Relaxed structures from a DFT study of C2H5 adsorbed on Al-terminated γ-TiAl(110)

They can include metastable forms and reference structures, such as a clean host or a free molecule. Learned potentials proposed many of the starting structures, and made any amorphous part.

A slab (Al48C2H5Ti36), relaxed in rev-vdW-DF2 with the first 48 atoms held:
91
Lattice="12.1905 0 0 -4.0635 11.2331 0 0 0 25" pbc="T T F"
Al 0 1.404 6
Al 4.064 1.404 6
Al 8.127 1.404 6
Al 0 4.212 6
Al 4.064 4.212 6
Al 8.127 4.212 6
Al 0 7.021 6
Al 4.064 7.021 6
Al 8.127 7.021 6
Al 0 9.829 6
Al 4.064 9.829 6
Al 8.127 9.829 6
Ti 2.032 0 7.404
Ti 6.095 0 7.404
Ti 10.159 0 7.404
Ti 2.032 2.808 7.404
Ti 6.095 2.808 7.404
Ti 10.159 2.808 7.404
Ti -2.032 5.617 7.404
Ti 2.032 5.617 7.404
Ti 6.095 5.617 7.404
Ti -2.032 8.425 7.404
Ti 2.032 8.425 7.404
Ti 6.095 8.425 7.404
Al 0 1.404 8.808
Al 4.064 1.404 8.808
Al 8.127 1.404 8.808
Al 0 4.212 8.808
Al 4.064 4.212 8.808
Al 8.127 4.212 8.808
Al 0 7.021 8.808
Al 4.064 7.021 8.808
Al 8.127 7.021 8.808
Al 0 9.829 8.808
Al 4.064 9.829 8.808
Al 8.127 9.829 8.808
Ti 2.032 0 10.212
Ti 6.095 0 10.212
Ti 10.159 0 10.212
Ti 2.032 2.808 10.212
Ti 6.095 2.808 10.212
Ti 10.159 2.808 10.212
Ti -2.032 5.617 10.212
Ti 2.032 5.617 10.212
Ti 6.095 5.617 10.212
Ti -2.032 8.425 10.212
Ti 2.032 8.425 10.212
Ti 6.095 8.425 10.212
Al 0.007 1.404 11.644
Al 4.063 1.405 11.641
Al 8.12 1.404 11.645
Al 0 4.205 11.637
Al 4.065 4.226 11.621
Al 8.126 4.204 11.638
Al -0.004 7.014 11.632
Al 4.067 7.028 11.632
Al 8.127 7.02 11.633
Al -0.001 9.816 11.62
Al 4.063 9.837 11.638
Al 8.128 9.837 11.637
Ti 2.062 2.814 13.042
Ti 6.062 2.813 13.048
Ti 2.026 5.621 13.037
Ti 6.107 5.622 13.039
Ti 10.153 5.603 13.048
Ti -2.043 8.418 13.038
Ti 2.037 8.422 13.037
Ti 6.101 8.438 13.049
Ti -2 11.227 13.042
Ti 1.997 11.228 13.046
Ti 10.159 0.01 13.072
Ti 10.16 2.797 13.071
Al 4.066 4.253 14.338
Al -0.003 9.787 14.338
Al 0.058 1.404 14.385
Al 8.071 1.402 14.385
Al 0.014 4.206 14.368
Al 8.112 4.201 14.369
Al -0.005 7.012 14.358
Al 4.068 7.031 14.358
Al 8.128 7.021 14.368
Al 4.048 9.836 14.369
Al 8.145 9.839 14.369
Al 4.058 1.405 14.713
C 4.033 1.418 16.727
H 4.992 1.861 17.049
H 3.243 2.131 17.027
H 0.538 10.575 17.136
H -1.218 10.851 17.114
C 3.811 0.065 17.406
H 3.815 0.139 18.507

A slab (Al48C2H5Ti36), relaxed in rev-vdW-DF2 with the first 48 atoms held:
91
Lattice="12.1905 0 0 -4.0635 11.2331 0 0 0 25" pbc="T T F"
Al 0 1.404 6
Al 4.064 1.404 6
Al 8.127 1.404 6
Al 0 4.212 6
Al 4.064 4.212 6
Al 8.127 4.212 6
Al 0 7.021 6
Al 4.064 7.021 6
Al 8.127 7.021 6
Al 0 9.829 6
Al 4.064 9.829 6
Al 8.127 9.829 6
Ti 2.032 0 7.404
Ti 6.095 0 7.404
Ti 10.159 0 7.404
Ti 2.032 2.808 7.404
Ti 6.095 2.808 7.404
Ti 10.159 2.808 7.404
Ti -2.032 5.617 7.404
Ti 2.032 5.617 7.404
Ti 6.095 5.617 7.404
Ti -2.032 8.425 7.404
Ti 2.032 8.425 7.404
Ti 6.095 8.425 7.404
Al 0 1.404 8.808
Al 4.064 1.404 8.808
Al 8.127 1.404 8.808
Al 0 4.212 8.808
Al 4.064 4.212 8.808
Al 8.127 4.212 8.808
Al 0 7.021 8.808
Al 4.064 7.021 8.808
Al 8.127 7.021 8.808
Al 0 9.829 8.808
Al 4.064 9.829 8.808
Al 8.127 9.829 8.808
Ti 2.032 0 10.212
Ti 6.095 0 10.212
Ti 10.159 0 10.212
Ti 2.032 2.808 10.212
Ti 6.095 2.808 10.212
Ti 10.159 2.808 10.212
Ti -2.032 5.617 10.212
Ti 2.032 5.617 10.212
Ti 6.095 5.617 10.212
Ti -2.032 8.425 10.212
Ti 2.032 8.425 10.212
Ti 6.095 8.425 10.212
Al 0.004 1.41 11.632
Al 4.064 1.404 11.633
Al 8.123 1.398 11.632
Al 0 4.22 11.638
Al 4.064 4.22 11.637
Al 8.126 4.199 11.62
Al -0.006 7.02 11.644
Al 4.07 7.021 11.644
Al 8.127 7.021 11.64
Al -0.001 9.821 11.638
Al 4.064 9.821 11.638
Al 8.129 9.841 11.621
Ti 2.043 0.005 13.038
Ti 10.154 0.003 13.038
Ti 2.037 2.821 13.048
Ti 6.084 2.803 13.039
Ti 10.165 2.804 13.037
Ti 6.125 5.612 13.043
Ti 10.127 5.611 13.043
Ti -2.064 8.429 13.045
Ti 6.125 8.43 13.042
Ti 2.026 11.221 13.049
Ti 2.031 5.627 13.072
Ti 2.032 8.414 13.072
Al 8.127 4.173 14.335
Al 8.132 9.867 14.336
Al 0.005 1.413 14.358
Al 4.063 1.404 14.368
Al 8.122 1.395 14.358
Al -0.014 4.219 14.368
Al 4.078 4.223 14.369
Al -0.058 7.019 14.386
Al 4.12 7.022 14.387
Al -0.015 9.818 14.369
Al 4.078 9.822 14.369
Al 8.119 7.021 14.711
C 8.11 7.006 16.728
H 7.474 6.156 17.038
H -2.167 6 17.079
H -2.062 7.768 17.099
H 7.58 7.918 17.06
C 9.489 6.915 17.385
H 9.427 6.907 18.486

A slab (Al48C2H5Ti36), relaxed in rev-vdW-DF2 with the first 48 atoms held:
91
Lattice="12.1905 0 0 -4.0635 11.2331 0 0 0 25" pbc="T T F"
Al 0 1.404 6
Al 4.064 1.404 6
Al 8.127 1.404 6
Al 0 4.212 6
Al 4.064 4.212 6
Al 8.127 4.212 6
Al 0 7.021 6
Al 4.064 7.021 6
Al 8.127 7.021 6
Al 0 9.829 6
Al 4.064 9.829 6
Al 8.127 9.829 6
Ti 2.032 0 7.404
Ti 6.095 0 7.404
Ti 10.159 0 7.404
Ti 2.032 2.808 7.404
Ti 6.095 2.808 7.404
Ti 10.159 2.808 7.404
Ti -2.032 5.617 7.404
Ti 2.032 5.617 7.404
Ti 6.095 5.617 7.404
Ti -2.032 8.425 7.404
Ti 2.032 8.425 7.404
Ti 6.095 8.425 7.404
Al 0 1.404 8.808
Al 4.064 1.404 8.808
Al 8.127 1.404 8.808
Al 0 4.212 8.808
Al 4.064 4.212 8.808
Al 8.127 4.212 8.808
Al 0 7.021 8.808
Al 4.064 7.021 8.808
Al 8.127 7.021 8.808
Al 0 9.829 8.808
Al 4.064 9.829 8.808
Al 8.127 9.829 8.808
Ti 2.032 0 10.212
Ti 6.095 0 10.212
Ti 10.159 0 10.212
Ti 2.032 2.808 10.212
Ti 6.095 2.808 10.212
Ti 10.159 2.808 10.212
Ti -2.032 5.617 10.212
Ti 2.032 5.617 10.212
Ti 6.095 5.617 10.212
Ti -2.032 8.425 10.212
Ti 2.032 8.425 10.212
Ti 6.095 8.425 10.212
Al 0 1.404 11.641
Al 4.056 1.404 11.645
Al 8.134 1.405 11.644
Al 0.002 4.225 11.62
Al 4.062 4.204 11.639
Al 8.127 4.205 11.637
Al 0.004 7.028 11.632
Al 4.063 7.021 11.633
Al 8.123 7.014 11.632
Al -0.001 9.838 11.638
Al 4.065 9.837 11.638
Al 8.126 9.816 11.621
Ti 1.997 2.814 13.048
Ti 10.191 2.815 13.041
Ti 2.042 5.622 13.039
Ti 6.089 5.604 13.049
Ti 10.154 5.621 13.036
Ti -2.025 8.422 13.037
Ti 2.037 8.438 13.048
Ti 6.084 8.419 13.039
Ti -2.066 11.229 13.047
Ti 6.126 11.227 13.043
Ti 6.096 0.011 13.071
Ti 6.096 2.798 13.072
Al 0.002 4.255 14.338
Al 8.126 9.788 14.339
Al 4.008 1.404 14.385
Al 8.186 1.406 14.385
Al 4.047 4.202 14.37
Al 8.144 4.206 14.368
Al 0.005 7.03 14.358
Al 4.063 7.021 14.368
Al 8.123 7.011 14.358
Al -0.014 9.837 14.368
Al 4.079 9.84 14.369
Al -0.003 1.403 14.713
C -0.036 1.396 16.727
H 11.357 0.692 17.026
H 0.919 0.945 17.054
H 10.983 3.208 17.105
H 0.551 3.469 17.131
C -0.247 2.753 17.401
H -0.248 2.683 18.503

A slab (Al48C2H5Ti36), relaxed in rev-vdW-DF2 with the first 48 atoms held:
91
Lattice="12.1905 0 0 -4.0635 11.2331 0 0 0 25" pbc="T T F"
Al 0 1.404 6
Al 4.064 1.404 6
Al 8.127 1.404 6
Al 0 4.212 6
Al 4.064 4.212 6
Al 8.127 4.212 6
Al 0 7.021 6
Al 4.064 7.021 6
Al 8.127 7.021 6
Al 0 9.829 6
Al 4.064 9.829 6
Al 8.127 9.829 6
Ti 2.032 0 7.404
Ti 6.095 0 7.404
Ti 10.159 0 7.404
Ti 2.032 2.808 7.404
Ti 6.095 2.808 7.404
Ti 10.159 2.808 7.404
Ti -2.032 5.617 7.404
Ti 2.032 5.617 7.404
Ti 6.095 5.617 7.404
Ti -2.032 8.425 7.404
Ti 2.032 8.425 7.404
Ti 6.095 8.425 7.404
Al 0 1.404 8.808
Al 4.064 1.404 8.808
Al 8.127 1.404 8.808
Al 0 4.212 8.808
Al 4.064 4.212 8.808
Al 8.127 4.212 8.808
Al 0 7.021 8.808
Al 4.064 7.021 8.808
Al 8.127 7.021 8.808
Al 0 9.829 8.808
Al 4.064 9.829 8.808
Al 8.127 9.829 8.808
Ti 2.032 0 10.212
Ti 6.095 0 10.212
Ti 10.159 0 10.212
Ti 2.032 2.808 10.212
Ti 6.095 2.808 10.212
Ti 10.159 2.808 10.212
Ti -2.032 5.617 10.212
Ti 2.032 5.617 10.212
Ti 6.095 5.617 10.212
Ti -2.032 8.425 10.212
Ti 2.032 8.425 10.212
Ti 6.095 8.425 10.212
Al 0 1.404 11.633
Al 4.06 1.397 11.632
Al 8.131 1.41 11.632
Al 0.001 4.22 11.638
Al 4.062 4.199 11.62
Al 8.127 4.22 11.637
Al 0.006 7.021 11.644
Al 4.063 7.02 11.64
Al 8.121 7.02 11.643
Al 0 9.821 11.638
Al 4.065 9.841 11.621
Al 8.126 9.821 11.638
Ti 6.09 0.003 13.038
Ti 10.171 0.005 13.039
Ti 2.021 2.803 13.039
Ti 6.102 2.803 13.037
Ti 10.164 2.82 13.048
Ti 2.062 5.612 13.043
Ti 6.064 5.611 13.041
Ti 2.062 8.429 13.043
Ti 6.064 8.429 13.045
Ti -2.038 11.221 13.049
Ti -2.034 5.627 13.072
Ti -2.032 8.414 13.072
Al 4.064 4.173 14.335
Al 4.068 9.867 14.336
Al 0 1.404 14.368
Al 4.059 1.395 14.358
Al 8.132 1.412 14.358
Al 0.015 4.223 14.369
Al 8.113 4.219 14.368
Al 0.056 7.021 14.386
Al 8.068 7.019 14.386
Al 0.014 9.822 14.369
Al 8.112 9.818 14.37
Al 4.059 7.021 14.712
C 4.056 6.997 16.729
H 3.347 6.205 17.032
H 5.871 5.819 17.068
H 6.136 7.569 17.099
H 3.612 7.949 17.072
C 5.423 6.776 17.381
H 5.363 6.767 18.483

A slab (Al48C2H5Ti36), relaxed in rev-vdW-DF2 with the first 48 atoms held:
91
Lattice="12.1905 0 0 -4.0635 11.2331 0 0 0 25" pbc="T T F"
Al 0 1.404 6
Al 4.064 1.404 6
Al 8.127 1.404 6
Al 0 4.212 6
Al 4.064 4.212 6
Al 8.127 4.212 6
Al 0 7.021 6
Al 4.064 7.021 6
Al 8.127 7.021 6
Al 0 9.829 6
Al 4.064 9.829 6
Al 8.127 9.829 6
Ti 2.032 0 7.404
Ti 6.095 0 7.404
Ti 10.159 0 7.404
Ti 2.032 2.808 7.404
Ti 6.095 2.808 7.404
Ti 10.159 2.808 7.404
Ti -2.032 5.617 7.404
Ti 2.032 5.617 7.404
Ti 6.095 5.617 7.404
Ti -2.032 8.425 7.404
Ti 2.032 8.425 7.404
Ti 6.095 8.425 7.404
Al 0 1.404 8.808
Al 4.064 1.404 8.808
Al 8.127 1.404 8.808
Al 0 4.212 8.808
Al 4.064 4.212 8.808
Al 8.127 4.212 8.808
Al 0 7.021 8.808
Al 4.064 7.021 8.808
Al 8.127 7.021 8.808
Al 0 9.829 8.808
Al 4.064 9.829 8.808
Al 8.127 9.829 8.808
Ti 2.032 0 10.212
Ti 6.095 0 10.212
Ti 10.159 0 10.212
Ti 2.032 2.808 10.212
Ti 6.095 2.808 10.212
Ti 10.159 2.808 10.212
Ti -2.032 5.617 10.212
Ti 2.032 5.617 10.212
Ti 6.095 5.617 10.212
Ti -2.032 8.425 10.212
Ti 2.032 8.425 10.212
Ti 6.095 8.425 10.212
Al -0.007 1.404 11.645
Al 4.071 1.405 11.644
Al 8.127 1.404 11.641
Al -0.001 4.204 11.638
Al 4.064 4.205 11.638
Al 8.129 4.225 11.62
Al 0 7.021 11.633
Al 4.06 7.014 11.632
Al 8.131 7.028 11.632
Al 0.001 9.837 11.638
Al 4.062 9.816 11.621
Al 8.127 9.838 11.638
Ti 6.128 2.814 13.042
Ti 10.125 2.814 13.046
Ti -2.021 5.623 13.038
Ti 2.026 5.604 13.049
Ti 6.091 5.621 13.037
Ti -2.026 8.438 13.048
Ti 2.02 8.419 13.039
Ti 6.102 8.421 13.037
Ti 2.063 11.228 13.044
Ti 6.062 11.228 13.045
Ti 2.032 0.011 13.071
Ti 2.033 2.798 13.072
Al 8.13 4.255 14.338
Al 4.062 9.788 14.338
Al -0.056 1.404 14.385
Al 4.121 1.406 14.385
Al -0.017 4.202 14.37
Al 4.08 4.206 14.369
Al 0 7.021 14.368
Al 4.059 7.011 14.358
Al 8.132 7.03 14.358
Al 0.015 9.84 14.369
Al 8.113 9.837 14.368
Al 8.124 1.403 14.713
C 8.113 1.395 16.727
H 7.307 0.703 17.033
H 9.063 0.928 17.042
H 6.978 3.228 17.116
H 8.742 3.455 17.129
C 7.932 2.755 17.404
H 7.939 2.683 18.505
